Relaxed structures: Fm-3m TiN(100) on I4/mcm SrS2(001)

4 cells of TiN(100) on 1 of SrS2(001), with [01-1] along [010]; the film is strained by +2.0% and +2.0% in the plane and −0.5% along its normal. The learned potential PET-MAD placed the film on the substrate, for up to three pairs of terminations. DFT then relaxed up to 6 Å on each side of the interface, with the rest of the substrate held and the rest of the film rigid, and the same atoms of each slab alone.

The interface (24 N, 20 S, 10 Sr and 24 Ti atoms), relaxed in r2SCAN+rVV10:
78
Lattice="6.1029 0 0 0 6.1029 0 0 0 44.8" pbc="T T F"
S 2.316 0.745 6.725
S 3.786 5.364 6.725
Sr 3.056 3.053 8.349
Sr 0.003 6.098 8.34
S 0.743 2.308 10.195
S 5.358 3.8 10.202
S 3.799 0.743 10.3
S 2.304 5.358 10.301
Sr 0 0 12.169
Sr 3.051 3.051 12.169
S 2.308 0.743 14.078
S 5.359 2.308 14.078
S 0.743 3.795 14.078
S 3.795 5.359 14.078
Sr 0 0 15.987
Sr 3.051 3.051 15.987
S 3.795 0.743 17.896
S 0.743 2.308 17.896
S 5.359 3.795 17.896
S 2.308 5.359 17.896
Sr 0 0 19.805
Sr 3.051 3.051 19.805
S 2.298 0.74 21.691
S 5.347 2.295 21.68
S 0.739 3.789 21.697
S 3.793 5.348 21.69
Sr 3.037 3.031 23.708
Sr 6.086 6.086 23.708
S 6 2.938 25.022
S 2.937 5.979 25.022
Ti 5.95 2.884 27.36
Ti 2.898 5.934 27.359
N 1.37 1.359 27.596
N 4.427 1.361 27.595
N 1.379 4.416 27.598
N 4.424 4.407 27.596
Ti 2.897 2.883 27.7
Ti 5.949 5.934 27.7
N 5.95 2.884 29.634
N 2.899 5.936 29.634
Ti 1.37 1.359 29.666
Ti 4.423 1.357 29.666
N 2.898 2.884 29.65
Ti 1.375 4.412 29.666
Ti 4.425 4.407 29.666
N 5.949 5.935 29.65
Ti 2.898 2.884 31.728
Ti 5.95 5.935 31.728
N 1.373 1.359 31.778
N 4.424 1.358 31.778
Ti 5.949 2.884 31.774
N 1.372 4.409 31.778
N 4.424 4.41 31.778
Ti 2.899 5.936 31.774
N 2.9 2.884 33.849
N 5.951 2.884 33.849
N 2.9 5.935 33.849
N 5.951 5.935 33.849
Ti 1.371 1.359 33.875
Ti 4.423 1.359 33.875
Ti 1.371 4.41 33.875
Ti 4.423 4.41 33.875
Ti 2.899 2.883 35.944
Ti 5.95 2.883 35.944
Ti 2.899 5.934 35.944
Ti 5.95 5.934 35.944
N 1.375 1.357 35.964
N 4.426 1.357 35.964
N 1.375 4.409 35.964
N 4.426 4.409 35.964
Ti 1.375 1.357 37.926
Ti 4.426 1.357 37.926
Ti 1.375 4.408 37.926
Ti 4.426 4.408 37.926
N 2.902 2.884 38.089
N 5.954 2.884 38.089
N 2.902 5.936 38.089
N 5.954 5.936 38.089

The slab of I4/mcm SrS2(001) alone (20 S and 10 Sr atoms), relaxed in r2SCAN+rVV10:
30
Lattice="6.1029 0 0 0 6.1029 0 0 0 32" pbc="T T F"
S 2.316 0.745 6.737
S 3.786 5.364 6.736
Sr 3.056 3.053 8.36
Sr 0.003 6.098 8.352
S 0.743 2.308 10.207
S 5.358 3.8 10.213
S 3.799 0.743 10.312
S 2.304 5.358 10.312
Sr 0 0 12.181
Sr 3.051 3.051 12.181
S 2.308 0.743 14.089
S 5.359 2.308 14.089
S 0.743 3.795 14.089
S 3.795 5.359 14.089
Sr 0 0 15.998
Sr 3.051 3.051 15.998
S 3.795 0.743 17.907
S 0.743 2.308 17.907
S 5.359 3.795 17.907
S 2.308 5.359 17.907
Sr 0 0 19.816
Sr 3.051 3.051 19.816
S 2.307 0.746 21.672
S 3.798 5.355 21.673
S 5.355 2.303 21.781
S 0.748 3.796 21.78
Sr 3.052 3.049 23.643
Sr 0.003 6.1 23.639
S 3.802 0.743 25.253
S 2.307 5.356 25.256

The strained slab of Fm-3m TiN(100) alone (24 N and 24 Ti atoms), relaxed in r2SCAN+rVV10:
48
Lattice="6.1029 0 0 0 6.1029 0 0 0 24" pbc="T T F"
N 1.365 1.351 6.731
N 4.416 1.351 6.731
N 1.365 4.402 6.731
N 4.416 4.402 6.731
Ti 2.889 2.876 6.885
Ti 5.941 2.877 6.885
Ti 2.891 5.927 6.885
Ti 5.942 5.928 6.885
N 2.89 2.877 8.846
N 5.942 2.876 8.846
N 2.891 5.928 8.846
N 5.941 5.928 8.846
Ti 1.364 1.35 8.879
Ti 4.417 1.351 8.879
Ti 1.364 4.403 8.879
Ti 4.417 4.402 8.879
Ti 2.89 2.876 10.931
Ti 5.941 2.876 10.932
Ti 2.89 5.928 10.931
Ti 5.943 5.928 10.931
N 1.365 1.351 10.975
N 4.416 1.35 10.975
N 1.365 4.402 10.975
N 4.416 4.403 10.975
N 2.892 2.877 13.036
N 5.943 2.877 13.036
N 2.892 5.928 13.036
N 5.943 5.928 13.036
Ti 1.363 1.351 13.062
Ti 4.415 1.351 13.062
Ti 1.363 4.403 13.062
Ti 4.415 4.403 13.062
Ti 2.891 2.876 15.131
Ti 5.942 2.876 15.131
Ti 2.891 5.927 15.131
Ti 5.942 5.927 15.131
N 1.367 1.35 15.151
N 4.418 1.35 15.151
N 1.367 4.402 15.151
N 4.418 4.402 15.151
Ti 1.367 1.349 17.113
Ti 4.418 1.349 17.113
Ti 1.367 4.401 17.113
Ti 4.418 4.401 17.113
N 2.894 2.877 17.276
N 5.946 2.877 17.276
N 2.894 5.928 17.276
N 5.946 5.928 17.276
